Relaxed structures: Im-3m Li(111) on P63/mmc Pr(0001)

4 cells of Li(111) on 7 of Pr(0001), with [01-1] along [5-4-10]; the film is strained by +0.4% and +0.4% in the plane and −0.1% along its normal. The learned potential PET-MAD placed the film on the substrate, for up to three pairs of terminations. DFT then relaxed up to 6 Å on each side of the interface, with the rest of the substrate held and the rest of the film rigid, and the same atoms of each slab alone.

The interface (Li48Pr28), relaxed in r2SCAN+rVV10:
76
Lattice="-1.8636 9.6834 0 -7.4543 -6.4556 0 0 0 34.56" pbc="T T F"
Pr -7.449 -4.309 6.517
Pr -5.586 -1.082 6.517
Pr -1.859 -1.082 6.517
Pr -7.449 2.146 6.517
Pr -3.722 2.146 6.517
Pr -5.586 5.374 6.517
Pr -1.859 5.374 6.517
Pr -5.581 -3.237 9.303
Pr -7.445 -0.009 9.303
Pr -3.718 -0.009 9.303
Pr -9.308 3.219 9.303
Pr -5.581 3.219 9.303
Pr -1.854 3.219 9.303
Pr -3.718 6.447 9.303
Pr -5.495 0.973 12.302
Pr -1.818 0.965 12.279
Pr -3.677 4.208 12.283
Pr -1.801 7.45 12.314
Pr -3.641 -2.338 12.374
Pr -7.389 -2.154 12.431
Pr -7.487 4.185 12.36
Pr -3.716 -0.153 15.148
Pr -1.843 3.092 15.14
Pr -5.515 3.25 15.137
Pr -0.224 -0.105 15.287
Pr -7.292 0.31 15.348
Pr -3.369 6.208 15.306
Pr -5.564 -3.333 15.354
Li -3.221 -2.49 17.745
Li -7.665 -1.741 17.655
Li -3.77 2.01 17.72
Li -7.801 3.773 17.768
Li -5.123 -0.525 18.241
Li -0.888 2.088 18.26
Li -5.218 4.444 18.311
Li -1.859 7.451 18.251
Li -2.042 -0.283 19.028
Li -6.566 1.639 19.107
Li -2.634 4.697 19.057
Li -5.648 -3.36 19.282
Li -7.433 -1.077 20.455
Li -3.751 2.031 20.515
Li -8.619 3.589 20.496
Li -4.635 6.728 20.515
Li -4.61 -0.731 21.21
Li -0.967 2.66 21.236
Li -5.772 4.091 21.225
Li -1.933 7.362 21.308
Li -5.646 -3.373 22.341
Li -1.91 -0.11 22.275
Li -6.561 1.421 22.279
Li -2.919 4.67 22.271
Li -7.532 -1.239 23.435
Li -3.804 1.988 23.435
Li -8.463 3.602 23.435
Li -4.736 6.83 23.435
Li -4.734 -0.695 24.306
Li -1.007 2.532 24.306
Li -5.666 4.146 24.306
Li -1.939 7.374 24.306
Li -5.667 -3.383 25.436
Li -1.94 -0.155 25.436
Li -6.599 1.459 25.436
Li -2.872 4.687 25.436
Li -7.53 -1.234 26.466
Li -3.803 1.994 26.466
Li -8.462 3.608 26.466
Li -4.734 6.836 26.466
Li -4.737 -0.69 27.12
Li -1.01 2.538 27.12
Li -5.669 4.152 27.12
Li -1.942 7.38 27.12
Li -5.668 -3.377 28.452
Li -1.941 -0.149 28.452
Li -6.6 1.465 28.452
Li -2.873 4.692 28.452

The strained slab of Im-3m Li(111) alone (Li48), relaxed in r2SCAN+rVV10:
48
Lattice="-1.8636 9.6834 0 -7.4543 -6.4556 0 0 0 25.6" pbc="T T F"
Li -7.127 -5.874 7.225
Li -3.4 -2.647 7.225
Li -8.059 -1.033 7.225
Li -4.332 2.195 7.225
Li -5.265 -0.497 8.451
Li -1.538 2.731 8.451
Li -6.197 4.344 8.451
Li -2.47 7.572 8.451
Li -6.197 -3.188 9.147
Li -2.47 0.04 9.147
Li -7.129 1.654 9.147
Li -3.402 4.882 9.147
Li -7.129 -5.876 10.253
Li -3.402 -2.648 10.253
Li -8.061 -1.034 10.253
Li -4.334 2.193 10.253
Li -5.267 -0.499 11.318
Li -1.54 2.728 11.318
Li -6.199 4.342 11.318
Li -2.472 7.57 11.318
Li -6.2 -3.187 12.235
Li -2.472 0.04 12.235
Li -7.131 1.654 12.235
Li -3.404 4.882 12.235
Li -7.133 -5.878 13.315
Li -3.406 -2.651 13.315
Li -8.065 -1.037 13.315
Li -4.338 2.191 13.315
Li -5.267 -0.493 14.186
Li -1.54 2.735 14.186
Li -6.199 4.349 14.186
Li -2.472 7.577 14.186
Li -6.2 -3.18 15.316
Li -2.473 0.048 15.316
Li -7.132 1.662 15.316
Li -3.405 4.89 15.316
Li -7.131 -5.873 16.346
Li -3.404 -2.645 16.346
Li -8.063 -1.031 16.346
Li -4.336 2.197 16.346
Li -5.271 -0.487 17
Li -1.544 2.741 17
Li -6.202 4.355 17
Li -2.475 7.582 17
Li -6.201 -3.175 18.332
Li -2.474 0.053 18.332
Li -7.133 1.667 18.332
Li -3.406 4.895 18.332
